Relaxed structures: Im-3m V(110) on P63/mmc V2AlC(0001)

6 cells of V(110) on 5 of V2AlC(0001), with [1-1-1] along [1-100]; the film is strained by −1.3% and −3.3% in the plane and +3.4% along its normal. The learned potential PET-MAD placed the film on the substrate, for up to three pairs of terminations. DFT then relaxed up to 6 Å on each side of the interface, with the rest of the substrate held and the rest of the film rigid, and the same atoms of each slab alone.

The interface (Al10C10V56), relaxed in r2SCAN+rVV10:
76
Lattice="0 4.9878 0 -7.1993 -2.4939 0 0 0 38.4" pbc="T T F"
Al -7.198 -0.827 7.225
Al -4.318 -0.827 7.225
Al -5.758 1.667 7.225
Al -2.878 1.667 7.225
Al -1.438 4.161 7.225
V -5.759 -1.661 9.43
V -7.199 0.833 9.43
V -4.319 0.833 9.43
V -1.439 0.833 9.43
V -2.879 3.327 9.43
C -5.759 0.004 10.553
C -2.88 0.003 10.553
C 0 0.004 10.553
C -4.319 2.497 10.553
C -1.44 2.497 10.553
V -4.319 -0.829 11.685
V -5.759 1.665 11.685
V -2.879 1.665 11.685
V 0 1.665 11.685
V -1.44 4.159 11.685
Al -5.76 -1.663 13.834
Al -4.32 0.831 13.834
Al -1.44 0.831 13.834
Al -2.88 3.325 13.834
Al 0 3.325 13.834
V -7.194 -0.832 15.98
V -4.303 -0.836 15.993
V -2.877 1.647 15.989
V -5.749 1.657 15.974
V -1.44 4.164 15.984
C -5.768 -0.018 17.102
C -2.859 0.004 17.135
C -7.177 2.496 17.088
C -4.306 2.459 17.109
C -1.443 2.505 17.09
V -5.72 -1.699 18.235
V -2.886 3.321 18.239
V -0.017 3.338 18.22
V -4.351 0.763 18.265
V -1.375 0.87 18.253
V -6.536 -0.436 20.425
V -4.179 -1.036 20.464
V -1.763 0.205 20.543
V -4.046 1.484 20.544
V -6.502 2.065 20.474
V -1.664 2.735 20.473
V -2.896 -0.416 22.668
V -5.294 0.433 22.7
V -0.529 1.226 22.7
V -2.927 2.082 22.669
V -5.345 2.94 22.672
V -0.472 3.708 22.672
V -4.103 -1.234 24.854
V -6.507 -0.417 24.871
V -1.71 0.402 24.856
V -4.1 1.256 24.857
V -6.505 2.076 24.852
V -1.712 2.895 24.856
V -2.905 -0.418 27.041
V -5.305 0.413 27.041
V -0.505 1.244 27.041
V -2.905 2.076 27.041
V -5.305 2.907 27.041
V -0.505 3.738 27.041
V -4.106 -1.253 29.224
V -6.506 -0.422 29.224
V -1.707 0.41 29.224
V -4.106 1.241 29.224
V -6.506 2.072 29.224
V -1.707 2.903 29.224
V -2.905 -0.426 31.263
V -5.305 0.406 31.263
V -0.506 1.237 31.263
V -2.905 2.068 31.263
V -5.305 2.9 31.263
V -0.506 3.731 31.263

The strained slab of Im-3m V(110) alone (V36), relaxed in r2SCAN+rVV10:
36
Lattice="0 4.9878 0 -7.1993 -2.4939 0 0 0 24" pbc="T T F"
V -4.076 -1.278 6.652
V -6.475 -0.448 6.651
V -1.676 0.384 6.651
V -4.076 1.216 6.652
V -6.476 2.046 6.651
V -1.676 2.877 6.652
V -2.876 -0.447 8.729
V -5.275 0.385 8.729
V -0.476 1.216 8.729
V -2.876 2.047 8.729
V -5.276 2.879 8.729
V -0.476 3.71 8.729
V -4.075 -1.277 10.89
V -6.475 -0.446 10.89
V -1.676 0.385 10.89
V -4.075 1.217 10.89
V -6.475 2.048 10.89
V -1.675 2.88 10.89
V -2.875 -0.446 13.08
V -5.275 0.385 13.08
V -0.475 1.216 13.08
V -2.875 2.048 13.08
V -5.275 2.879 13.08
V -0.475 3.71 13.08
V -4.077 -1.281 15.262
V -6.477 -0.45 15.262
V -1.677 0.381 15.262
V -4.077 1.213 15.262
V -6.477 2.044 15.262
V -1.677 2.875 15.262
V -2.876 -0.454 17.302
V -5.275 0.377 17.302
V -0.476 1.209 17.302
V -2.876 2.04 17.302
V -5.275 2.871 17.302
V -0.476 3.703 17.302
